Relaxed structures: Ni(001) on Ca-ended CaZrO3(010) (orthorhombic perovskite structure)

The metal film is strained to fit the substrate, and the learned potential PET-MAD placed it. DFT then relaxed the substrate's upper half and the film's two nearest planes, with the rest of the film rigid.

The interface (24 Ca, 64 Ni, 72 O and 24 Zr atoms), relaxed in r2SCAN+rVV10:
184
Lattice="5.5648 0 0 0 17.2659 0 0 0 32.8143" pbc="T T F"
O 1.71 1.121 5.5
O 1.073 3.999 5.5
O 1.71 6.877 5.5
O 1.073 9.755 5.5
O 1.71 12.632 5.5
O 1.073 15.51 5.5
Zr 0.129 0.012 5.963
Zr 2.654 2.889 5.963
Zr 0.129 5.768 5.963
Zr 2.654 8.645 5.963
Zr 0.129 11.523 5.963
Zr 2.654 14.4 5.963
O 4.364 1.574 6.319
O 3.983 4.452 6.319
O 4.364 7.33 6.319
O 3.983 10.207 6.319
O 4.364 13.085 6.319
O 3.983 15.963 6.319
Ca 2.939 0.254 7.749
Ca 5.408 3.131 7.749
Ca 2.939 6.009 7.749
Ca 5.408 8.887 7.749
Ca 2.939 11.764 7.749
Ca 5.408 14.642 7.749
O 2.148 2.656 7.872
O 0.634 5.534 7.872
O 2.148 8.412 7.872
O 0.634 11.289 7.872
O 2.148 14.167 7.872
O 0.634 17.045 7.872
O 4.448 1.706 9.384
O 3.899 4.584 9.385
O 4.448 7.461 9.384
O 3.899 10.339 9.385
O 4.448 13.217 9.384
O 3.899 16.094 9.385
Zr 2.785 2.863 9.888
Zr 5.562 5.741 9.888
Zr 2.785 8.618 9.888
Zr 5.562 11.496 9.888
Zr 2.785 14.374 9.888
Zr 5.562 17.251 9.888
O 1.654 1.181 10.366
O 1.128 4.059 10.365
O 1.654 6.937 10.366
O 1.128 9.814 10.365
O 1.654 12.692 10.366
O 1.128 15.57 10.365
O 4.96 0.242 11.867
Ca 0.076 2.578 11.867
O 3.387 3.12 11.867
Ca 2.706 5.455 11.867
O 4.96 5.998 11.867
Ca 0.076 8.333 11.867
O 3.387 8.875 11.867
Ca 2.706 11.21 11.867
O 4.96 11.753 11.867
Ca 0.076 14.088 11.867
O 3.387 14.631 11.867
Ca 2.706 16.966 11.867
O 1.7 1.133 13.438
O 1.096 4.02 13.414
O 1.702 6.894 13.425
O 1.087 9.758 13.442
O 1.694 12.645 13.412
O 1.081 15.523 13.424
Zr 5.554 -0.001 13.867
Zr 2.788 2.882 13.869
Zr 0.012 5.756 13.872
Zr 2.795 8.63 13.879
Zr 0.001 11.509 13.867
Zr 2.78 14.384 13.861
O 4.477 1.738 14.314
O 4.488 7.483 14.33
O 3.876 10.366 14.315
O 4.472 13.239 14.318
O 3.86 16.122 14.308
O 3.892 4.602 14.358
Ca 2.803 0.296 15.813
Ca 5.503 3.18 15.847
Ca 5.547 8.934 15.836
Ca 2.845 11.804 15.838
O 2.181 14.136 15.848
Ca 5.506 14.687 15.829
O 2.186 2.641 15.861
O 0.622 5.519 15.872
Ca 2.881 6.064 15.89
O 2.239 8.397 15.89
O 0.597 11.268 15.862
O 0.559 17.016 15.86
O 4.487 1.771 17.403
O 4.574 7.543 17.444
O 3.868 10.415 17.415
O 4.504 13.289 17.409
O 3.792 16.166 17.402
O 3.881 4.649 17.524
Zr 2.775 2.843 17.877
Zr 0.065 5.761 17.891
Zr 2.863 8.634 17.92
Zr 0.001 11.509 17.88
Zr 2.782 14.368 17.858
Zr 5.498 17.244 17.876
O 1.624 1.161 18.282
O 1.113 4.031 18.321
O 1.788 6.898 18.317
O 1.157 9.819 18.339
O 1.686 12.673 18.284
O 1.071 15.548 18.285
Ca 2.692 16.909 19.617
Ca 5.549 2.515 19.676
Ca 2.897 5.372 19.696
Ca 0.102 8.324 19.714
Ca 2.781 11.217 19.673
Ca 5.546 14.084 19.684
O 4.878 0.229 19.829
O 4.974 11.842 19.827
O 3.328 14.614 19.825
O 3.307 2.975 19.866
O 5.126 6.076 19.87
O 3.493 8.944 19.868
Ni 2.989 2.341 21.705
Ni 0.149 6.071 21.691
Ni 4.515 0.132 21.78
Ni 3.812 9.181 21.814
Ni 5.004 11.796 21.762
Ni 3.259 14.634 21.762
Ni 0.794 1.541 22.249
Ni 1.556 4.298 22.174
Ni 1.934 7.731 22.182
Ni 0.678 9.883 22.243
Ni 1.35 13.231 22.235
Ni 4.896 3.637 22.285
Ni 0.062 15.345 22.263
Ni 2.077 16.645 22.282
Ni 3.44 5.698 22.357
Ni 2.675 11.173 22.357
Ni 4.516 1.831 23.779
Ni 1.677 6.143 23.838
Ni 3.709 7.424 23.832
Ni 0.27 8.248 23.8
Ni 4.464 10.501 23.828
Ni 3.084 12.811 23.849
Ni 5.175 13.714 23.808
Ni 3.832 15.958 23.803
Ni 2.43 0.949 23.87
Ni 3.137 3.935 23.869
Ni 5.133 5.241 23.933
Ni 2.357 9.432 23.877
Ni 0.941 11.629 23.885
Ni 1.745 14.881 23.862
Ni 0.328 17.063 23.867
Ni 0.971 3.028 23.981
Ni 4.127 0.296 25.628
Ni 0.649 1.375 25.628
Ni 2.736 2.454 25.628
Ni 4.823 3.533 25.628
Ni 1.345 4.612 25.628
Ni 3.431 5.691 25.628
Ni 5.518 6.771 25.628
Ni 2.04 7.85 25.628
Ni 4.127 8.929 25.628
Ni 0.649 10.008 25.628
Ni 2.736 11.087 25.628
Ni 4.823 12.166 25.628
Ni 1.345 13.245 25.628
Ni 3.431 14.324 25.628
Ni 5.518 15.403 25.628
Ni 2.04 16.483 25.628
Ni 2.388 0.835 27.362
Ni 4.475 1.915 27.362
Ni 0.997 2.994 27.362
Ni 3.084 4.073 27.362
Ni 5.17 5.152 27.362
Ni 1.693 6.231 27.362
Ni 3.779 7.31 27.362
Ni 0.301 8.389 27.362
Ni 2.388 9.468 27.362
Ni 4.475 10.547 27.362
Ni 0.997 11.627 27.362
Ni 3.084 12.706 27.362
Ni 5.17 13.785 27.362
Ni 1.693 14.864 27.362
Ni 3.779 15.943 27.362
Ni 0.301 17.022 27.362

The substrate's slab alone (24 Ca, 72 O and 24 Zr atoms), relaxed in r2SCAN+rVV10:
120
Lattice="5.5648 0 0 0 17.2659 0 0 0 32.8143" pbc="T T F"
O 1.71 1.121 5.5
O 1.073 3.999 5.5
O 1.71 6.877 5.5
O 1.073 9.755 5.5
O 1.71 12.632 5.5
O 1.073 15.51 5.5
Zr 0.129 0.012 5.963
Zr 2.654 2.889 5.963
Zr 0.129 5.768 5.963
Zr 2.654 8.645 5.963
Zr 0.129 11.523 5.963
Zr 2.654 14.4 5.963
O 4.364 1.574 6.319
O 3.983 4.452 6.319
O 4.364 7.33 6.319
O 3.983 10.207 6.319
O 4.364 13.085 6.319
O 3.983 15.963 6.319
Ca 2.939 0.254 7.749
Ca 5.408 3.131 7.749
Ca 2.939 6.009 7.749
Ca 5.408 8.887 7.749
Ca 2.939 11.764 7.749
Ca 5.408 14.642 7.749
O 2.148 2.656 7.872
O 0.634 5.534 7.872
O 2.148 8.412 7.872
O 0.634 11.289 7.872
O 2.148 14.167 7.872
O 0.634 17.045 7.872
O 4.448 1.706 9.384
O 3.899 4.584 9.385
O 4.448 7.461 9.384
O 3.899 10.339 9.385
O 4.448 13.217 9.384
O 3.899 16.094 9.385
Zr 2.785 2.863 9.888
Zr 5.562 5.741 9.888
Zr 2.785 8.618 9.888
Zr 5.562 11.496 9.888
Zr 2.785 14.374 9.888
Zr 5.562 17.251 9.888
O 1.654 1.181 10.366
O 1.128 4.059 10.365
O 1.654 6.937 10.366
O 1.128 9.814 10.365
O 1.654 12.692 10.366
O 1.128 15.57 10.365
O 4.96 0.242 11.867
Ca 0.076 2.578 11.867
O 3.387 3.12 11.867
Ca 2.706 5.455 11.867
O 4.96 5.998 11.867
Ca 0.076 8.333 11.867
O 3.387 8.875 11.867
Ca 2.706 11.21 11.867
O 4.96 11.753 11.867
Ca 0.076 14.088 11.867
O 3.387 14.631 11.867
Ca 2.706 16.966 11.867
O 1.687 1.149 13.403
O 1.095 4.026 13.403
O 1.687 6.904 13.403
O 1.095 9.781 13.403
O 1.687 12.659 13.403
O 1.095 15.537 13.403
Zr 0.003 0.002 13.873
Zr 2.779 2.88 13.874
Zr 0.003 5.757 13.873
Zr 2.779 8.635 13.874
Zr 0.003 11.513 13.873
Zr 2.779 14.39 13.874
O 4.468 1.727 14.332
O 3.879 4.605 14.332
O 4.468 7.482 14.332
O 3.879 10.36 14.332
O 4.468 13.238 14.332
O 3.879 16.116 14.332
Ca 2.85 0.304 15.855
O 2.183 2.634 15.861
Ca 5.496 3.182 15.856
O 0.599 5.512 15.861
Ca 2.85 6.059 15.855
O 2.183 8.389 15.861
Ca 5.496 8.937 15.856
O 0.599 11.267 15.861
Ca 2.85 11.815 15.855
O 2.183 14.145 15.861
Ca 5.496 14.692 15.856
O 0.599 17.023 15.861
O 4.525 1.801 17.47
O 3.821 4.679 17.47
O 4.525 7.557 17.47
O 3.821 10.434 17.47
O 4.525 13.312 17.47
O 3.821 16.19 17.47
Zr 2.763 2.861 17.902
Zr 0.019 5.738 17.902
Zr 2.763 8.616 17.902
Zr 0.019 11.494 17.902
Zr 2.763 14.371 17.902
Zr 0.019 17.249 17.902
O 1.742 1.105 18.322
O 1.04 3.982 18.322
O 1.742 6.86 18.322
O 1.04 9.738 18.322
O 1.742 12.615 18.322
O 1.04 15.493 18.322
Ca 5.43 2.521 19.669
Ca 2.917 5.399 19.669
Ca 5.43 8.276 19.669
Ca 2.917 11.154 19.669
Ca 5.43 14.031 19.669
Ca 2.917 16.909 19.669
O 5.023 0.296 19.832
O 3.323 3.173 19.832
O 5.023 6.051 19.832
O 3.323 8.928 19.832
O 5.023 11.806 19.832
O 3.323 14.684 19.832

The strained film alone (64 Ni atoms), relaxed in r2SCAN+rVV10:
64
Lattice="5.5648 0 0 0 17.2659 0 0 0 32.8143" pbc="T T F"
Ni 4.054 0.826 22.141
Ni 0.576 1.905 22.141
Ni 2.663 2.984 22.141
Ni 4.75 4.063 22.141
Ni 1.272 5.142 22.141
Ni 3.359 6.221 22.141
Ni 5.446 7.3 22.141
Ni 1.968 8.379 22.141
Ni 4.054 9.459 22.141
Ni 0.576 10.538 22.141
Ni 2.663 11.617 22.141
Ni 4.75 12.696 22.141
Ni 1.272 13.775 22.141
Ni 3.359 14.854 22.141
Ni 5.446 15.933 22.141
Ni 1.968 17.012 22.141
Ni 0.229 0.286 23.822
Ni 2.315 1.365 23.822
Ni 4.402 2.445 23.822
Ni 0.924 3.523 23.822
Ni 3.011 4.603 23.822
Ni 5.098 5.682 23.822
Ni 1.62 6.761 23.822
Ni 3.706 7.84 23.822
Ni 0.229 8.919 23.822
Ni 2.315 9.998 23.822
Ni 4.402 11.077 23.822
Ni 0.924 12.157 23.822
Ni 3.011 13.236 23.822
Ni 5.098 14.315 23.822
Ni 1.62 15.394 23.822
Ni 3.706 16.473 23.822
Ni 4.054 0.825 25.592
Ni 0.576 1.904 25.592
Ni 2.663 2.983 25.592
Ni 4.749 4.062 25.592
Ni 1.271 5.141 25.592
Ni 3.358 6.221 25.592
Ni 5.445 7.3 25.592
Ni 1.967 8.379 25.592
Ni 4.054 9.458 25.592
Ni 0.576 10.537 25.592
Ni 2.663 11.616 25.592
Ni 4.749 12.695 25.592
Ni 1.271 13.774 25.592
Ni 3.358 14.854 25.592
Ni 5.445 15.933 25.592
Ni 1.967 17.012 25.592
Ni 0.228 0.285 27.325
Ni 2.315 1.365 27.325
Ni 4.402 2.444 27.325
Ni 0.924 3.523 27.325
Ni 3.01 4.602 27.325
Ni 5.097 5.681 27.325
Ni 1.619 6.76 27.325
Ni 3.706 7.839 27.325
Ni 0.228 8.918 27.325
Ni 2.315 9.997 27.325
Ni 4.402 11.077 27.325
Ni 0.924 12.156 27.325
Ni 3.01 13.235 27.325
Ni 5.097 14.314 27.325
Ni 1.619 15.393 27.325
Ni 3.706 16.472 27.325
